Relaxed structures from a DFT study of CCCHCO adsorbed on Co(0001)

They can include metastable forms and reference structures, such as a clean host or a free molecule. Learned potentials proposed many of the starting structures, and made any amorphous part.

A slab (C4Co64HO, net moment 102 μB), relaxed in rev-vdW-DF2 with the first 32 atoms held:
70
Lattice="9.913 0 0 -4.9565 8.5849 0 0 0 22.5" pbc="T T F"
Co 0 1.431 6
Co 2.478 1.431 6
Co 4.957 1.431 6
Co 7.435 1.431 6
Co -1.239 3.577 6
Co 1.239 3.577 6
Co 3.717 3.577 6
Co 6.196 3.577 6
Co -2.478 5.723 6
Co 0 5.723 6
Co 2.478 5.723 6
Co 4.957 5.723 6
Co -3.717 7.87 6
Co -1.239 7.87 6
Co 1.239 7.87 6
Co 3.717 7.87 6
Co 1.239 0.715 8.001
Co 3.717 0.715 8.001
Co 6.196 0.715 8.001
Co 8.674 0.715 8.001
Co 0 2.862 8.001
Co 2.478 2.862 8.001
Co 4.957 2.862 8.001
Co 7.435 2.862 8.001
Co -1.239 5.008 8.001
Co 1.239 5.008 8.001
Co 3.717 5.008 8.001
Co 6.196 5.008 8.001
Co -2.478 7.154 8.001
Co 0 7.154 8.001
Co 2.478 7.154 8.001
Co 4.957 7.154 8.001
Co 0.009 1.443 10.047
Co 2.488 1.403 9.989
Co 4.96 1.427 10.006
Co 7.439 1.432 10.037
Co -1.226 3.574 10.042
Co 1.232 3.573 10.028
Co -2.487 5.714 10.047
Co 0 5.721 10.033
Co 2.493 5.718 10.043
Co -3.718 7.861 10.032
Co -1.232 7.86 10.029
Co 1.246 7.865 10.032
Co 3.723 7.87 10.028
Co 3.731 3.578 10.053
Co 6.199 3.582 10.062
Co 4.962 5.706 10.065
Co 2.5 2.775 11.941
Co 1.24 0.695 11.961
Co 3.737 0.727 11.95
Co 6.187 0.732 11.967
Co 8.683 0.726 11.97
Co 7.452 2.842 11.978
Co 4.969 2.859 12.037
Co -1.231 5.026 11.964
Co 1.23 5.083 12.008
Co -2.466 7.176 11.965
Co 0.006 7.169 11.968
Co 2.481 7.197 11.964
Co 4.946 7.175 11.964
Co -0.026 2.857 12.087
Co 3.696 5.037 12.072
Co 6.247 5.026 12.064
C 1.226 3.573 13.252
C 2.504 3.935 13.506
C 4.916 4.065 13.56
O 6.055 4.513 13.977
C 3.654 4.445 14.141
H 3.614 5.127 14.998

A slab (C4Co64HO, net moment 102.5 μB), relaxed in rev-vdW-DF2 with the first 32 atoms held:
70
Lattice="9.913 0 0 -4.9565 8.5849 0 0 0 22.5" pbc="T T F"
Co 0 1.431 6
Co 2.478 1.431 6
Co 4.957 1.431 6
Co 7.435 1.431 6
Co -1.239 3.577 6
Co 1.239 3.577 6
Co 3.717 3.577 6
Co 6.196 3.577 6
Co -2.478 5.723 6
Co 0 5.723 6
Co 2.478 5.723 6
Co 4.957 5.723 6
Co -3.717 7.87 6
Co -1.239 7.87 6
Co 1.239 7.87 6
Co 3.717 7.87 6
Co 1.239 0.715 8.001
Co 3.717 0.715 8.001
Co 6.196 0.715 8.001
Co 8.674 0.715 8.001
Co 0 2.862 8.001
Co 2.478 2.862 8.001
Co 4.957 2.862 8.001
Co 7.435 2.862 8.001
Co -1.239 5.008 8.001
Co 1.239 5.008 8.001
Co 3.717 5.008 8.001
Co 6.196 5.008 8.001
Co -2.478 7.154 8.001
Co 0 7.154 8.001
Co 2.478 7.154 8.001
Co 4.957 7.154 8.001
Co 0.015 1.421 10.045
Co 2.473 1.419 10.042
Co 4.959 1.422 10.027
Co 7.443 1.431 10.036
Co 1.248 3.576 10.025
Co 3.726 3.575 10.024
Co 6.212 3.55 10.036
Co -2.476 5.723 10.039
Co 0.009 5.723 10.021
Co 2.483 5.723 10.028
Co 4.959 5.739 10.015
Co -1.243 7.854 10.033
Co 1.245 7.87 10.033
Co 3.726 7.873 10.034
Co -1.242 3.571 10.057
Co -3.708 7.873 10.08
Co 3.732 0.709 11.952
Co 6.197 0.721 11.969
Co 8.659 0.724 11.967
Co 4.935 2.838 11.971
Co 0.02 2.877 11.961
Co 2.488 2.874 11.96
Co -1.177 5.016 12.015
Co 1.247 5.013 11.961
Co 3.711 5.017 11.959
Co 6.091 4.973 11.957
Co 4.944 7.14 12.046
Co 0.031 7.163 11.961
Co 2.493 7.153 11.97
Co 1.224 0.766 12.065
Co 7.446 2.839 12.09
Co -2.441 7.144 12.063
C 7.422 4.24 13.29
C -2.735 5.545 13.508
C -3.85 7.686 13.557
O 0.915 0.313 13.967
C -2.873 6.802 14.133
H -2.252 7.122 14.977

A slab (C4Co64HO, net moment 101.9 μB), relaxed in rev-vdW-DF2 with the first 32 atoms held:
70
Lattice="9.913 0 0 -4.9565 8.5849 0 0 0 22.5" pbc="T T F"
Co 0 1.431 6
Co 2.478 1.431 6
Co 4.957 1.431 6
Co 7.435 1.431 6
Co -1.239 3.577 6
Co 1.239 3.577 6
Co 3.717 3.577 6
Co 6.196 3.577 6
Co -2.478 5.723 6
Co 0 5.723 6
Co 2.478 5.723 6
Co 4.957 5.723 6
Co -3.717 7.87 6
Co -1.239 7.87 6
Co 1.239 7.87 6
Co 3.717 7.87 6
Co 1.239 0.715 8.001
Co 3.717 0.715 8.001
Co 6.196 0.715 8.001
Co 8.674 0.715 8.001
Co 0 2.862 8.001
Co 2.478 2.862 8.001
Co 4.957 2.862 8.001
Co 7.435 2.862 8.001
Co -1.239 5.008 8.001
Co 1.239 5.008 8.001
Co 3.717 5.008 8.001
Co 6.196 5.008 8.001
Co -2.478 7.154 8.001
Co 0 7.154 8.001
Co 2.478 7.154 8.001
Co 4.957 7.154 8.001
Co 0.005 1.433 10.037
Co 2.484 1.427 10.004
Co 4.956 1.405 9.992
Co 7.435 1.441 10.046
Co -1.245 3.573 10.043
Co 6.211 3.572 10.027
Co -2.47 5.721 10.03
Co 0.017 5.716 10.047
Co 4.95 5.715 10.043
Co -3.718 7.864 10.031
Co -1.24 7.861 10.028
Co 1.246 7.862 10.034
Co 3.719 7.869 10.028
Co 1.244 3.582 10.06
Co 3.714 3.578 10.053
Co 2.48 5.706 10.065
Co 4.941 2.779 11.944
Co 1.257 0.733 11.964
Co 3.706 0.729 11.951
Co 6.201 0.695 11.964
Co 8.674 0.724 11.969
Co -0.012 2.845 11.977
Co 2.47 2.86 12.035
Co -1.243 5.027 11.963
Co 6.217 5.08 12.005
Co -2.482 7.169 11.966
Co -0.011 7.179 11.965
Co 2.49 7.174 11.964
Co 4.957 7.192 11.965
Co 7.467 2.854 12.087
Co 1.189 5.028 12.061
Co 3.741 5.038 12.074
C 6.208 3.574 13.252
C 4.933 3.933 13.512
C 2.525 4.063 13.557
O 1.381 4.498 13.972
C 3.783 4.446 14.143
H 3.819 5.124 15.003
